Relaxed surfaces of Sc4IrPt2 (R-3m)

Miller indices refer to the conventional cell with roughly a = 4.6 Å, c = 22.4 Å. A slab's termination, or an adsorbate's site, needn't be the most stable one. Unless it was free, the lattice is the bulk crystal's, which may come from another functional.

A (0001) slab (2 Ir, 4 Pt and 8 Sc atoms), relaxed in RPBE:
14
Lattice="4.6243 0 0 -2.3121 4.0048 0 0 0 28.1392" pbc="T T F"
Sc 0 0 7.549
Pt 2.312 1.335 8.471
Sc 0 2.67 9.323
Ir 0 0 10.249
Sc 2.312 1.335 11.248
Pt 0 2.67 12.184
Sc 0 0 13.139
Sc 0 2.67 15
Pt 0 0 15.955
Sc 2.312 1.335 16.892
Ir 0 2.67 17.89
Sc 0 0 18.816
Pt 2.312 1.335 19.669
Sc 0 2.67 20.59

A (0001) slab with H added as an adsorbate (1 H, 6 Ir, 12 Pt and 24 Sc atoms), relaxed in RPBE with the first 21 atoms held:
43
Lattice="0 8.0095 0 -6.9364 4.0048 0 0 0 28.1392" pbc="T T F"
Sc 0 0 6.299
Sc -2.312 4.005 6.299
Sc -4.624 8.01 6.299
Pt -2.312 1.335 7.221
Pt -4.624 5.34 7.221
Pt 0 5.34 7.221
Sc -4.624 2.67 8.073
Sc 0 2.67 8.073
Sc -2.312 6.675 8.073
Ir 0 0 8.999
Ir -2.312 4.005 8.999
Ir -4.624 8.01 8.999
Sc -2.312 1.335 9.998
Sc -4.624 5.34 9.998
Sc 0 5.34 9.998
Pt -4.624 2.67 10.934
Pt 0 2.67 10.934
Pt -2.312 6.675 10.934
Sc 0 0 11.889
Sc -2.312 4.005 11.889
Sc -4.624 8.01 11.889
Sc -4.629 2.673 13.744
Sc -6.93 6.682 13.742
Sc -2.315 6.665 13.742
Pt -6.932 4.002 14.721
Pt -2.312 4.002 14.701
Pt -4.622 8.01 14.701
Sc -2.312 1.335 15.616
Sc -4.629 5.338 15.628
Sc -0.001 5.345 15.628
Ir -0.011 2.668 16.64
Ir -2.316 6.685 16.64
Ir -4.602 2.657 16.658
Sc -2.32 4.019 17.54
Sc -4.641 8.009 17.54
Sc -0.01 0.006 17.563
Pt -2.378 1.373 18.445
Pt -4.641 5.344 18.417
Pt -0.012 5.353 18.417
Sc -2.352 6.611 19.334
Sc -6.901 6.741 19.334
Sc -4.671 2.697 19.357
H -1.304 0.753 19.634

A (0001) slab with H added as an adsorbate (1 H, 6 Ir, 12 Pt and 24 Sc atoms), relaxed in RPBE with the first 21 atoms held:
43
Lattice="0 8.0095 0 -6.9364 4.0048 0 0 0 28.1392" pbc="T T F"
Sc 0 0 6.299
Sc -2.312 4.005 6.299
Sc -4.624 8.01 6.299
Pt -2.312 1.335 7.221
Pt -4.624 5.34 7.221
Pt 0 5.34 7.221
Sc -4.624 2.67 8.073
Sc 0 2.67 8.073
Sc -2.312 6.675 8.073
Ir 0 0 8.999
Ir -2.312 4.005 8.999
Ir -4.624 8.01 8.999
Sc -2.312 1.335 9.998
Sc -4.624 5.34 9.998
Sc 0 5.34 9.998
Pt -4.624 2.67 10.934
Pt 0 2.67 10.934
Pt -2.312 6.675 10.934
Sc 0 0 11.889
Sc -2.312 4.005 11.889
Sc -4.624 8.01 11.889
Sc -0.012 2.677 13.743
Sc -2.302 6.68 13.742
Sc -4.624 10.668 13.742
Pt -2.313 4.005 14.706
Pt -4.626 8.014 14.711
Pt -0.004 8.009 14.711
Sc -2.313 1.335 15.635
Sc -4.622 5.338 15.604
Sc -0.001 5.34 15.635
Ir -6.927 6.669 16.649
Ir -4.623 2.69 16.654
Ir -2.329 6.663 16.654
Sc -2.309 4.003 17.547
Sc -4.628 8.014 17.543
Sc -0.006 8.01 17.543
Pt -6.934 9.348 18.43
Pt -2.315 9.341 18.43
Pt -4.616 5.335 18.475
Sc -0.05 2.699 19.36
Sc -2.256 6.692 19.356
Sc -4.611 10.622 19.356
H -5.037 5.578 20.096

A (0001) slab with H added as an adsorbate (1 H, 6 Ir, 12 Pt and 24 Sc atoms), relaxed in RPBE with the first 21 atoms held:
43
Lattice="0 8.0095 0 -6.9364 4.0048 0 0 0 28.1392" pbc="T T F"
Sc 0 0 6.299
Sc -2.312 4.005 6.299
Sc -4.624 8.01 6.299
Pt -2.312 1.335 7.221
Pt -4.624 5.34 7.221
Pt 0 5.34 7.221
Sc -4.624 2.67 8.073
Sc 0 2.67 8.073
Sc -2.312 6.675 8.073
Ir 0 0 8.999
Ir -2.312 4.005 8.999
Ir -4.624 8.01 8.999
Sc -2.312 1.335 9.998
Sc -4.624 5.34 9.998
Sc 0 5.34 9.998
Pt -4.624 2.67 10.934
Pt 0 2.67 10.934
Pt -2.312 6.675 10.934
Sc 0 0 11.889
Sc -2.312 4.005 11.889
Sc -4.624 8.01 11.889
Sc -0.014 2.678 13.742
Sc -2.299 6.682 13.742
Sc -4.624 10.664 13.742
Pt -2.31 4.003 14.709
Pt -4.624 8.012 14.709
Pt -0.003 8.008 14.709
Sc -2.312 1.335 15.639
Sc -4.624 5.34 15.589
Sc 0 5.34 15.639
Ir -4.624 2.69 16.651
Ir -6.919 6.665 16.651
Ir -2.329 6.665 16.651
Sc -2.308 4.002 17.546
Sc -4.624 8.014 17.546
Sc -0.004 8.007 17.546
Pt -2.312 1.335 18.436
Pt 0 5.34 18.436
Pt -4.624 5.34 18.477
Sc -0.041 2.693 19.36
Sc -2.271 6.698 19.36
Sc -4.624 10.632 19.36
H -4.624 5.34 20.154

A (0001) slab with CH3 added as an adsorbate (1 C, 3 H, 6 Ir, 12 Pt and 24 Sc atoms), relaxed in RPBE with the first 21 atoms held:
46
Lattice="0 8.0095 0 -6.9364 4.0048 0 0 0 28.1392" pbc="T T F"
Sc 0 0 6.299
Sc -2.312 4.005 6.299
Sc -4.624 8.01 6.299
Pt -2.312 1.335 7.221
Pt -4.624 5.34 7.221
Pt 0 5.34 7.221
Sc -4.624 2.67 8.073
Sc 0 2.67 8.073
Sc -2.312 6.675 8.073
Ir 0 0 8.999
Ir -2.312 4.005 8.999
Ir -4.624 8.01 8.999
Sc -2.312 1.335 9.998
Sc -4.624 5.34 9.998
Sc 0 5.34 9.998
Pt -4.624 2.67 10.934
Pt 0 2.67 10.934
Pt -2.312 6.675 10.934
Sc 0 0 11.889
Sc -2.312 4.005 11.889
Sc -4.624 8.01 11.889
Sc -4.624 2.67 13.753
Sc 0 2.67 13.761
Sc -2.312 6.675 13.753
Pt -2.32 4.009 14.703
Pt -4.617 8.014 14.703
Pt 0 8.001 14.703
Sc -2.313 1.334 15.646
Sc -4.624 5.339 15.646
Sc 0 5.34 15.646
Ir -4.624 2.67 16.626
Ir 0 2.67 16.578
Ir -2.312 6.675 16.626
Sc 0 0.035 17.574
Sc -2.281 3.987 17.574
Sc -4.655 7.992 17.574
Pt -4.607 5.33 18.396
Pt 0 5.36 18.396
Pt -2.33 9.334 18.396
Sc -4.624 2.67 19.328
Sc -2.312 6.675 19.328
Sc 0 2.67 19.627
C 0 2.672 21.85
H 0 1.646 22.264
H -0.888 3.185 22.263
H -6.048 7.19 22.263

A (0001) slab with CH3 added as an adsorbate (1 C, 3 H, 6 Ir, 12 Pt and 24 Sc atoms), relaxed in RPBE with the first 21 atoms held:
46
Lattice="0 8.0095 0 -6.9364 4.0048 0 0 0 28.1392" pbc="T T F"
Sc 0 0 6.299
Sc -2.312 4.005 6.299
Sc -4.624 8.01 6.299
Pt -2.312 1.335 7.221
Pt -4.624 5.34 7.221
Pt 0 5.34 7.221
Sc -4.624 2.67 8.073
Sc 0 2.67 8.073
Sc -2.312 6.675 8.073
Ir 0 0 8.999
Ir -2.312 4.005 8.999
Ir -4.624 8.01 8.999
Sc -2.312 1.335 9.998
Sc -4.624 5.34 9.998
Sc 0 5.34 9.998
Pt -4.624 2.67 10.934
Pt 0 2.67 10.934
Pt -2.312 6.675 10.934
Sc 0 0 11.889
Sc -2.312 4.005 11.889
Sc -4.624 8.01 11.889
Sc -4.631 2.674 13.751
Sc -6.921 6.685 13.763
Sc -2.313 6.656 13.763
Pt -6.925 3.998 14.645
Pt -2.313 4.011 14.728
Pt -4.63 8.007 14.728
Sc -2.322 1.341 15.571
Sc -0.001 5.307 15.673
Sc -4.597 5.357 15.673
Ir -4.596 2.654 16.586
Ir -0.021 2.672 16.631
Ir -2.324 6.692 16.631
Sc -6.897 3.982 17.386
Sc -2.274 4.084 17.683
Sc -4.674 7.937 17.683
Pt -2.358 1.361 18.25
Pt -4.673 5.303 18.44
Pt -6.929 9.405 18.44
Sc -4.652 2.686 19.285
Sc -0.152 2.158 19.554
Sc -1.944 7.062 19.554
C -0.758 0.438 21.303
H -6.747 4.88 21.689
H -0.663 7.407 21.689
H -1.574 0.909 21.888
